Relaxed structures from a DFT study of these cases:
- an O vacancy with added H near the interface of orthorhombic Hf0.5Zr0.5O2(100) on amorphous SiO2
- an O vacancy near the interface of orthorhombic Hf0.5Zr0.5O2(100) on amorphous SiO2

They can include metastable forms and reference structures, such as a clean host or a free molecule. Learned potentials proposed many of the starting structures, and made any amorphous part.

A periodic cell (HHf25O173Si37Zr25, charge +3), relaxed in HSE06:
261
Lattice="11.3069 0 0 0.0483 11.343 0 0 0 25.8547" pbc="T T T"
O 2.871 5.991 0.127
O 11.194 10.257 0.058
O 6.746 1.06 0.163
O 4.959 7.649 0.219
O 9.313 1.875 0.278
O 0.34 6.762 0.299
O 7.272 8.844 0.257
O 4.903 4.124 0.405
O 2.451 10.909 0.373
Zr 2.427 1.822 0.934
Zr 9.117 4.106 0.925
Hf 1.094 4.952 0.895
Hf 3.556 9.26 0.983
Zr 11.288 8.578 1.175
Hf 5.932 2.773 1.342
Zr 4.643 5.839 1.256
Zr 6.828 10.688 1.259
Hf 10.465 0.596 1.426
Hf 8.229 7.39 1.382
O 4.248 1.625 1.796
O 8.788 10.748 1.761
O 10.909 3.73 1.854
O 6.58 6.207 1.87
O 1.857 8.464 1.875
O 7.692 3.337 2.424
O 2.025 3.415 2.443
O 5.319 10.119 2.406
O 0.92 1.107 2.479
O 9.899 7.937 2.547
O 3.221 5.607 2.647
O 8.883 5.616 2.601
O 4.157 7.942 2.649
O 6.494 1.037 2.74
O 11.035 10.23 2.691
O 5.299 4.04 3.013
O 0.709 6.181 2.954
O 7.484 8.693 2.963
O 9.801 1.639 3.115
O 3.008 10.79 3.079
Zr 4.598 0.53 3.592
Zr 0.263 2.864 3.592
Zr 7.049 5.126 3.623
Zr 2.414 7.343 3.574
Zr 9.256 9.71 3.687
Hf 5.641 8.616 3.934
Hf 7.961 1.823 3.996
Hf 3.431 4.095 3.989
Hf 10.302 6.317 3.998
Hf 1.248 10.908 3.977
O 3.515 2.011 4.503
O 10.359 4.261 4.549
O 5.844 6.557 4.491
O 1.268 8.819 4.513
O 8.108 11.12 4.537
O 9.585 8.112 5.047
O 5.07 10.365 5.028
O 0.52 1.315 5.081
O 7.322 3.572 5.057
O 2.766 5.839 5.115
O 1.683 3.582 5.234
O 8.47 5.845 5.241
O 6.193 1.314 5.332
O 3.968 8.104 5.28
O 10.708 10.41 5.271
O 4.706 4.293 5.715
O 0.176 6.551 5.744
O 6.979 8.851 5.673
O 9.186 2.045 5.781
O 2.455 11.118 5.758
Zr 4.586 6.362 6.237
Zr 0.087 8.659 6.225
Zr 6.857 10.903 6.249
Zr 2.327 1.831 6.259
Zr 9.13 4.1 6.266
Hf 10.392 0.653 6.596
Hf 5.89 2.904 6.613
Hf 1.379 5.165 6.63
Hf 8.116 7.453 6.556
Hf 3.646 9.703 6.591
O 1.929 8.551 7.123
O 4.145 1.81 7.218
O 10.946 4.03 7.24
O 6.418 6.3 7.155
O 8.682 10.9 7.19
O 9.883 8.012 7.631
O 5.39 10.28 7.639
O 0.833 1.19 7.711
O 7.643 3.474 7.716
O 3.164 5.689 7.691
O 11.067 10.259 7.819
O 2.023 3.424 7.907
O 8.781 5.722 7.87
O 4.263 8.036 7.927
O 6.543 1.187 7.961
O 5.307 3.999 8.418
O 0.777 6.31 8.389
O 7.504 8.625 8.35
O 3.042 10.861 8.39
O 9.792 1.812 8.488
Zr 2.482 7.518 8.848
Zr 9.236 9.777 8.817
Zr 4.747 0.64 8.887
Zr 0.213 2.9 8.923
Zr 6.94 5.276 8.895
Hf 10.196 6.508 9.135
Hf 3.493 4.104 9.245
Hf 1.2 10.933 9.192
Hf 7.912 1.988 9.289
Hf 5.697 8.716 9.306
O 1.235 8.869 9.66
O 5.695 6.642 9.777
O 3.6 1.97 10.038
O 10.568 4.484 9.99
O 8.323 11.331 10.023
O 2.772 5.871 10.212
O 9.537 8.213 10.2
O 5.168 10.498 10.226
O 10.688 10.429 10.328
O 0.553 1.322 10.408
O 7.372 3.757 10.391
O 8.467 5.991 10.42
O 1.728 3.531 10.486
O 6.224 1.507 10.586
O 3.909 8.251 10.717
O 11.285 6.737 11.008
O 6.975 8.957 11.032
O 4.681 4.37 11.058
O 2.244 10.958 11.105
O 9.179 2.289 11.208
Hf 1.136 5.228 11.381
Zr 0.102 8.773 11.413
Zr 2.305 1.649 11.497
Zr 9.098 4.322 11.525
Zr 4.415 6.437 11.512
Hf 9.758 0.411 11.569
Zr 6.652 10.993 11.655
Hf 8.234 7.583 11.767
Hf 5.994 3.054 12.022
O 6.42 6.464 12.21
O 1.727 8.475 12.337
Hf 3.265 9.692 12.369
O 11.014 4.133 12.534
O 8.347 11.054 12.614
O 2.383 5.927 12.798
O 9.779 8.462 12.812
O 3.422 0.776 12.992
O 8.844 5.876 13.013
O 10.88 10.679 12.999
O 6.039 1.243 13.061
O 5.2 10.326 13.133
O 7.566 3.823 13.186
O 1.958 3.219 13.293
O 4.58 3.283 13.423
O 4.527 7.394 13.428
Si 6.064 7.069 13.702
O 7.167 8.283 13.686
Si 4.809 0.461 13.811
Si 0.467 3.729 13.905
Si 10.245 9.528 13.988
Si 7.953 5.113 14.172
Si 3.309 3.466 14.337
O 2.742 9.778 14.296
Si 2.175 5.969 14.449
H 7.639 8.799 14.373
O 11.077 2.475 14.573
O 0.771 5.114 14.662
O 6.618 5.916 14.693
O 0.194 8.889 14.739
O 3.304 4.947 14.974
O 9.027 9.58 15.093
O 2.177 7.344 15.224
Si 1.754 8.918 15.217
O 4.796 0.664 15.417
O 2.951 2.392 15.476
O 8.881 4.929 15.467
O 0.312 0.271 15.945
Si 11.046 1.768 16.054
Si 4.152 1.819 16.406
O 9.471 7.357 16.41
O 9.493 1.671 16.451
O 5.132 3.11 16.556
Si 9.135 8.932 16.634
O 1.653 9.511 16.732
Si 9.444 5.777 16.77
O 0.554 2.73 17.064
O 10.855 5.114 17.166
Si 0.457 10.517 17.161
O 10.346 9.72 17.343
O 7.535 3.043 17.402
O 7.701 9.101 17.391
Si 8.776 2.138 17.827
Si 6.069 3.532 17.815
O 3.67 1.382 17.883
Si 11.164 3.801 18.078
O 8.585 5.545 18.083
O 6.08 5.106 18.203
O 0.64 0.06 18.492
O 8.299 0.835 18.622
O 9.845 3.04 18.646
Si 7.033 8.881 18.897
Si 7.325 5.783 19.037
O 5.578 2.662 19.075
O 5.428 8.999 19.18
O 0.785 4.213 19.304
O 7.32 7.357 19.295
Si 4.247 1.8 19.371
O 1.274 6.812 19.639
O 0.663 9.333 19.892
O 7.75 9.946 19.866
Si 8.487 0.002 19.991
Si 0.311 10.888 19.99
O 4.66 0.465 20.143
Si 1.196 5.358 20.348
O 10.068 11.051 20.284
O 3.307 2.632 20.402
O 7.492 5.039 20.45
O 3.092 8.597 20.437
Si 1.542 8.156 20.505
Si 4.686 8.721 20.619
O 2.664 5.075 20.926
O 1.047 0.349 21.127
O 7.968 0.908 21.194
O 5.106 4.322 21.224
Si 3.592 3.88 21.433
O 5.245 7.39 21.353
O 0.2 5.449 21.63
Si 4.688 0.101 21.725
Si 6.605 4.581 21.721
O 5.047 9.873 21.702
O 0.96 7.918 22.004
O 7.23 3.22 22.291
O 3.284 0.375 22.421
Si 7.247 1.622 22.412
O 5.769 0.989 22.53
Si 1.709 0.595 22.563
Si 0.424 6.587 22.771
O 6.522 5.726 22.866
Si 5.501 6.982 22.896
O 3.371 3.641 23.028
O 1.402 2.074 23.152
O 4.115 6.664 23.655
O 10.388 6.715 23.659
O 6.207 8.185 23.749
O 1.224 10.882 23.685
O 8.096 1.349 23.775
O 1.611 6.237 23.804
Si 2.506 2.814 24.113
Si 2.829 6.923 24.621
O 3.313 1.726 24.983
O 2.673 8.449 25.145
Si 10.191 6.423 25.249
Si 5.905 8.666 25.235
Si 7.941 1.883 25.262
Si 1.139 11.082 25.262
O 1.861 3.554 25.474
O 10.681 4.775 25.516
O 7.454 3.385 25.637
O 5.226 10.087 25.626
O 0.598 1.204 25.802
O 8.649 5.882 25.833
O 9.689 7.966 25.847

A periodic cell (HHf25O173Si37Zr25, charge +1), relaxed in HSE06:
261
Lattice="11.3069 0 0 0.0483 11.343 0 0 0 25.8547" pbc="T T T"
O 9.685 7.982 0.009
O 2.873 6.004 0.15
O 11.193 10.26 0.057
O 6.74 1.073 0.168
O 4.95 7.66 0.244
O 9.309 1.893 0.285
O 0.341 6.782 0.312
O 7.265 8.856 0.264
O 4.901 4.145 0.402
O 2.445 10.925 0.381
Zr 9.11 4.126 0.948
Hf 1.091 4.974 0.935
Zr 2.409 1.836 0.956
Hf 3.554 9.293 1.041
Zr 11.285 8.594 1.197
Zr 4.64 5.846 1.29
Zr 6.825 10.702 1.275
Hf 10.457 0.607 1.436
Hf 5.915 2.791 1.352
Hf 8.222 7.404 1.4
O 4.237 1.637 1.792
O 8.783 10.757 1.754
O 10.903 3.733 1.853
O 6.58 6.218 1.874
O 1.852 8.473 1.885
O 7.679 3.345 2.427
O 2.01 3.421 2.445
O 5.313 10.114 2.408
O 0.918 1.11 2.467
O 8.877 5.626 2.601
O 9.894 7.946 2.559
O 6.474 1.044 2.737
O 3.195 5.607 2.652
O 4.144 7.943 2.671
O 11.024 10.242 2.694
O 0.696 6.182 2.945
O 5.285 4.066 3.001
O 7.478 8.703 2.966
O 3.007 10.779 3.047
O 9.788 1.648 3.105
Zr 4.59 0.534 3.607
Zr 0.25 2.87 3.611
Zr 7.045 5.139 3.646
Zr 2.405 7.347 3.607
Zr 9.252 9.715 3.712
Hf 7.947 1.833 4.007
Hf 3.421 4.104 4.01
Hf 10.295 6.323 4.018
Hf 5.64 8.616 3.96
Hf 1.249 10.904 3.982
O 3.506 2.018 4.478
O 10.347 4.27 4.537
O 5.836 6.561 4.486
O 1.259 8.823 4.514
O 8.094 11.129 4.521
O 0.51 1.309 5.042
O 5.059 10.37 5.028
O 7.301 3.582 5.055
O 2.753 5.843 5.114
O 9.569 8.119 5.053
O 1.674 3.583 5.234
O 8.467 5.849 5.241
O 6.181 1.322 5.324
O 3.959 8.104 5.29
O 10.713 10.403 5.267
O 4.689 4.297 5.713
O 0.181 6.566 5.728
O 6.965 8.854 5.672
O 2.469 11.123 5.731
O 9.174 2.056 5.752
Zr 2.314 1.831 6.27
Zr 9.108 4.108 6.289
Zr 4.57 6.365 6.277
Zr 0.067 8.664 6.259
Zr 6.843 10.917 6.273
Hf 10.364 0.654 6.593
Hf 5.873 2.905 6.639
Hf 8.103 7.461 6.586
Hf 3.646 9.71 6.613
Hf 1.365 5.174 6.652
O 6.413 6.282 7.144
O 1.916 8.591 7.135
O 8.671 10.877 7.145
O 4.122 1.82 7.213
O 10.931 4.04 7.209
O 0.822 1.183 7.624
O 9.873 8.008 7.631
O 7.632 3.477 7.714
O 3.142 5.702 7.677
O 5.392 10.28 7.652
O 11.025 10.267 7.83
O 6.506 1.213 7.944
O 1.99 3.433 7.917
O 8.773 5.726 7.874
O 4.253 8.035 7.919
O 7.489 8.598 8.34
O 9.775 1.806 8.412
O 5.285 4 8.424
O 0.759 6.334 8.364
O 3.049 10.864 8.383
Zr 4.739 0.657 8.946
Zr 0.19 2.899 8.913
Zr 6.943 5.272 8.922
Zr 2.477 7.505 8.869
Zr 9.181 9.803 8.876
Hf 1.197 10.902 9.148
Hf 10.183 6.538 9.166
Hf 7.924 1.944 9.306
Hf 3.482 4.017 9.298
Hf 5.689 8.729 9.329
O 1.205 8.86 9.652
O 5.682 6.638 9.751
O 8.157 11.284 9.855
O 3.546 1.966 10.017
O 10.571 4.5 9.969
O 0.589 1.279 10.189
O 2.755 5.83 10.199
O 9.551 8.239 10.221
O 5.152 10.507 10.253
O 7.361 3.745 10.402
O 8.465 5.991 10.419
O 10.66 10.487 10.369
O 1.672 3.503 10.532
O 6.214 1.511 10.599
O 3.885 8.228 10.665
O 11.305 6.737 10.996
O 6.988 8.962 10.999
O 9.259 2.289 11.086
O 4.644 4.321 11.069
O 2.184 10.926 11.135
Hf 1.136 5.23 11.406
Zr 0.09 8.799 11.437
Zr 9.097 4.312 11.504
Zr 4.415 6.402 11.5
Zr 2.169 1.607 11.579
Hf 10.136 0.556 11.713
Zr 6.771 10.992 11.653
Hf 8.193 7.574 11.87
Hf 5.995 3.044 12.046
O 6.381 6.289 12.165
O 1.745 8.432 12.315
Hf 3.285 9.65 12.34
H 0.369 1.487 12.545
O 8.507 11.244 12.482
O 11.01 4.162 12.564
O 2.432 5.915 12.802
O 9.836 8.329 12.856
O 3.438 0.811 12.981
O 8.839 5.812 13.007
O 10.962 10.479 13.018
O 6.074 1.229 13.071
O 5.208 10.323 13.1
O 7.596 3.754 13.197
O 1.974 3.259 13.341
O 4.558 7.416 13.347
O 4.616 3.283 13.479
Si 6.105 7.053 13.636
O 7.235 8.163 13.59
Si 4.824 0.446 13.779
Si 0.476 3.764 13.928
Si 10.287 9.386 14.031
Si 7.925 5.08 14.162
O 2.746 9.774 14.27
Si 3.326 3.47 14.361
Si 2.225 5.978 14.452
O 6.566 5.848 14.649
O 11.065 2.591 14.706
O 0.796 5.17 14.66
O 0.24 8.755 14.796
O 3.327 4.945 15.012
O 9.139 9.642 15.134
O 2.3 7.343 15.248
Si 1.803 8.894 15.217
O 4.796 0.652 15.398
O 2.952 2.395 15.503
O 8.848 4.941 15.478
O 0.339 0.292 15.967
Si 11.068 1.785 16.118
Si 4.167 1.799 16.391
O 9.478 7.367 16.442
O 9.517 1.648 16.528
O 5.147 3.092 16.555
Si 9.157 8.956 16.624
O 1.699 9.524 16.725
Si 9.428 5.785 16.762
O 0.564 2.704 17.18
O 10.829 5.09 17.168
Si 0.486 10.508 17.156
O 7.544 3.065 17.407
O 7.737 9.14 17.422
O 10.385 9.706 17.384
Si 6.071 3.542 17.804
O 3.702 1.368 17.883
Si 8.765 2.149 17.863
Si 11.138 3.809 18.12
O 8.585 5.559 18.095
O 6.073 5.117 18.196
O 0.705 0.035 18.499
O 8.229 0.868 18.662
O 9.819 3.053 18.704
Si 7.053 8.902 18.902
Si 7.316 5.797 19.028
O 5.582 2.688 19.08
O 5.446 9.04 19.201
O 0.748 4.254 19.345
O 7.299 7.369 19.298
Si 4.259 1.812 19.364
O 1.29 6.844 19.676
O 7.773 9.943 19.905
Si 8.479 0.017 20.007
O 0.633 9.345 19.962
Si 0.321 10.91 19.989
O 4.68 0.491 20.158
O 10.077 11.121 20.247
O 3.308 2.644 20.394
O 7.477 5.059 20.448
Si 1.191 5.389 20.378
O 3.098 8.65 20.445
Si 1.554 8.188 20.543
Si 4.696 8.759 20.632
O 2.659 5.082 20.941
O 1.04 0.378 21.137
O 7.971 0.893 21.238
O 5.098 4.33 21.236
Si 3.584 3.881 21.441
O 5.232 7.42 21.371
Si 4.689 0.132 21.741
Si 6.598 4.599 21.721
O 0.201 5.485 21.661
O 5.055 9.905 21.723
O 1.001 7.937 22.049
O 7.237 3.239 22.284
O 3.278 0.403 22.419
Si 7.246 1.643 22.431
Si 1.702 0.619 22.574
O 5.761 1.027 22.55
Si 0.439 6.612 22.81
O 6.514 5.745 22.864
Si 5.49 7.001 22.913
O 3.363 3.641 23.033
O 1.389 2.097 23.159
O 4.109 6.674 23.67
O 10.395 6.747 23.68
O 1.225 10.898 23.689
O 8.095 1.377 23.791
O 1.619 6.245 23.836
O 6.194 8.2 23.769
Si 2.493 2.829 24.133
Si 2.833 6.945 24.657
O 3.296 1.732 24.988
O 2.678 8.471 25.165
Si 7.934 1.903 25.282
Si 10.191 6.442 25.272
Si 5.889 8.678 25.26
Si 1.136 11.092 25.272
O 1.855 3.572 25.489
O 10.68 4.798 25.533
O 7.447 3.405 25.644
O 5.217 10.103 25.639
O 0.586 1.214 25.796
O 8.645 5.898 25.838

A periodic cell (HHf25O173Si37Zr25, net moment 1 μB), relaxed in HSE06:
261
Lattice="11.3069 0 0 0.0483 11.343 0 0 0 25.8547" pbc="T T T"
O 9.691 7.984 0.013
O 2.882 6.005 0.138
O 11.198 10.255 0.056
O 6.744 1.076 0.164
O 4.957 7.661 0.245
O 9.315 1.897 0.282
O 0.355 6.791 0.305
O 7.272 8.861 0.261
O 4.909 4.153 0.388
O 2.447 10.927 0.376
Zr 2.404 1.837 0.963
Zr 9.114 4.133 0.954
Hf 1.103 4.986 0.955
Hf 3.56 9.304 1.056
Zr 11.288 8.594 1.208
Hf 5.912 2.797 1.349
Zr 4.643 5.847 1.294
Zr 6.829 10.705 1.28
Hf 10.457 0.609 1.439
Hf 8.223 7.407 1.403
O 8.785 10.762 1.747
O 4.237 1.641 1.782
O 10.906 3.736 1.85
O 6.584 6.22 1.867
O 1.859 8.473 1.876
O 7.677 3.345 2.421
O 2.007 3.419 2.438
O 5.309 10.11 2.401
O 0.919 1.109 2.462
O 3.172 5.603 2.629
O 8.877 5.628 2.597
O 9.892 7.947 2.562
O 6.468 1.044 2.731
O 4.145 7.936 2.671
O 11.022 10.244 2.692
O 0.689 6.187 2.933
O 5.279 4.082 2.982
O 7.477 8.709 2.958
O 3.007 10.775 3.029
O 9.786 1.651 3.097
Zr 4.588 0.535 3.611
Zr 0.245 2.871 3.618
Zr 7.047 5.142 3.65
Zr 2.407 7.349 3.614
Zr 9.254 9.716 3.723
Hf 7.943 1.833 4.01
Hf 3.417 4.106 4.004
Hf 10.293 6.326 4.026
Hf 5.642 8.615 3.965
Hf 1.251 10.905 3.985
O 3.502 2.022 4.455
O 10.343 4.272 4.528
O 5.839 6.563 4.474
O 1.256 8.824 4.501
O 8.091 11.129 4.511
O 0.506 1.309 5.036
O 7.295 3.583 5.046
O 5.058 10.371 5.021
O 2.751 5.841 5.094
O 9.565 8.122 5.054
O 1.67 3.584 5.216
O 8.467 5.85 5.238
O 6.183 1.322 5.313
O 3.958 8.102 5.283
O 10.716 10.405 5.265
O 9.171 2.054 5.74
O 4.684 4.298 5.699
O 0.183 6.571 5.718
O 6.964 8.854 5.664
O 2.472 11.123 5.714
Zr 2.311 1.837 6.271
Zr 9.102 4.105 6.297
Zr 4.562 6.365 6.282
Zr 0.067 8.669 6.27
Zr 6.837 10.922 6.282
Hf 10.362 0.656 6.606
Hf 5.862 2.904 6.641
Hf 8.098 7.462 6.595
Hf 3.643 9.711 6.618
Hf 1.363 5.173 6.65
O 6.408 6.281 7.134
O 1.918 8.579 7.118
O 8.671 10.868 7.133
O 4.126 1.803 7.171
O 10.926 4.038 7.191
O 0.826 1.188 7.618
O 3.124 5.729 7.65
O 9.875 8.004 7.627
O 5.396 10.269 7.643
O 7.624 3.477 7.707
O 11.027 10.271 7.829
O 6.495 1.217 7.937
O 1.996 3.438 7.884
O 8.764 5.727 7.87
O 4.254 8.034 7.915
O 7.489 8.588 8.337
O 9.758 1.806 8.392
O 5.269 4.005 8.41
O 0.752 6.314 8.359
O 3.045 10.852 8.359
Zr 0.199 2.896 8.912
Zr 6.931 5.267 8.924
Zr 2.48 7.487 8.866
Zr 9.185 9.8 8.881
Zr 4.718 0.659 8.956
Hf 10.179 6.531 9.17
Hf 1.208 10.901 9.177
Hf 7.916 1.937 9.308
Hf 3.476 3.957 9.334
Hf 5.686 8.729 9.333
O 1.177 8.823 9.621
O 5.682 6.635 9.749
O 8.132 11.27 9.828
O 3.526 1.965 9.927
O 10.526 4.49 9.95
O 0.529 1.28 10.174
O 2.767 5.828 10.2
O 9.55 8.232 10.22
O 5.148 10.502 10.252
O 7.345 3.745 10.397
O 8.454 5.991 10.418
O 10.65 10.475 10.365
O 1.625 3.534 10.478
O 6.206 1.507 10.607
O 3.89 8.222 10.665
O 11.306 6.728 10.991
O 6.989 8.953 11
O 9.232 2.28 11.078
O 4.648 4.314 11.082
O 2.147 10.813 11.093
Hf 1.147 5.232 11.406
Zr 0.121 8.802 11.43
Zr 9.091 4.3 11.491
Zr 4.414 6.4 11.506
Hf 10.17 0.569 11.701
Zr 2.069 1.602 11.673
Zr 6.772 10.987 11.656
Hf 8.2 7.57 11.866
Hf 5.976 3.03 12.059
O 6.387 6.287 12.163
O 1.753 8.394 12.332
Hf 3.266 9.667 12.333
O 8.514 11.248 12.458
H 0.276 1.576 12.582
O 11.012 4.181 12.565
O 2.453 5.902 12.811
O 9.85 8.324 12.849
O 3.41 0.715 13.008
O 8.841 5.803 13.004
O 10.973 10.479 13.019
O 6.048 1.211 13.078
O 5.223 10.287 13.104
O 7.593 3.74 13.201
O 1.984 3.294 13.387
O 4.563 7.384 13.368
O 4.636 3.293 13.528
Si 6.114 7.04 13.637
O 7.247 8.149 13.597
Si 4.81 0.402 13.784
Si 0.478 3.789 13.931
Si 10.29 9.385 14.018
Si 7.93 5.068 14.155
O 2.736 9.77 14.282
Si 3.334 3.487 14.387
Si 2.231 5.986 14.457
O 11.062 2.634 14.736
O 0.787 5.203 14.661
O 6.577 5.837 14.654
O 0.228 8.759 14.815
O 3.32 4.956 15.053
O 9.135 9.642 15.122
Si 1.796 8.895 15.223
O 2.295 7.346 15.266
O 4.798 0.624 15.409
O 2.965 2.395 15.522
O 8.857 4.936 15.476
O 0.346 0.308 15.967
Si 11.08 1.802 16.125
Si 4.179 1.78 16.39
O 9.478 7.37 16.447
O 9.532 1.653 16.546
O 5.169 3.066 16.562
Si 9.156 8.961 16.61
O 1.689 9.529 16.736
Si 9.431 5.785 16.754
O 0.577 2.708 17.2
O 10.831 5.095 17.178
Si 0.477 10.518 17.151
O 7.559 3.063 17.433
O 7.734 9.143 17.414
O 10.373 9.721 17.38
Si 6.079 3.531 17.81
O 3.712 1.361 17.89
Si 8.784 2.151 17.882
Si 11.147 3.817 18.128
O 8.584 5.558 18.087
O 6.071 5.109 18.196
O 0.681 0.051 18.497
O 8.254 0.866 18.68
O 9.833 3.06 18.724
Si 7.057 8.903 18.893
Si 7.315 5.795 19.018
O 5.589 2.685 19.092
O 5.452 9.051 19.205
O 7.291 7.367 19.284
Si 4.263 1.811 19.369
O 0.759 4.267 19.351
O 1.312 6.854 19.68
O 0.657 9.356 19.948
O 7.787 9.932 19.901
Si 8.489 0.006 20.02
Si 0.326 10.917 19.991
O 4.681 0.491 20.168
O 10.084 11.107 20.283
O 3.314 2.646 20.399
O 7.48 5.064 20.442
Si 1.204 5.4 20.382
Si 1.566 8.2 20.546
O 3.112 8.659 20.465
Si 4.712 8.768 20.642
O 2.669 5.086 20.947
O 1.052 0.386 21.133
O 7.963 0.875 21.248
O 5.104 4.33 21.243
Si 3.591 3.882 21.448
O 5.252 7.428 21.372
Si 6.607 4.602 21.718
O 0.209 5.501 21.661
O 5.075 9.913 21.732
Si 4.693 0.138 21.751
O 0.991 7.957 22.045
O 7.251 3.24 22.271
O 3.279 0.397 22.426
Si 7.249 1.645 22.436
Si 1.704 0.624 22.578
O 5.757 1.044 22.558
Si 0.444 6.628 22.813
O 6.528 5.748 22.862
Si 5.503 7.004 22.916
O 3.367 3.643 23.038
O 1.393 2.105 23.155
O 4.12 6.675 23.663
O 10.401 6.753 23.682
O 1.22 10.904 23.687
O 8.1 1.382 23.792
O 1.634 6.264 23.823
O 6.204 8.202 23.772
Si 2.493 2.834 24.142
Si 2.846 6.955 24.656
O 3.294 1.732 24.986
O 2.696 8.481 25.157
Si 7.939 1.908 25.287
Si 10.2 6.446 25.278
Si 5.893 8.682 25.265
Si 1.137 11.092 25.274
O 1.857 3.577 25.493
O 10.689 4.807 25.539
O 7.452 3.41 25.638
O 5.222 10.108 25.637
O 0.585 1.214 25.791
O 8.65 5.902 25.834
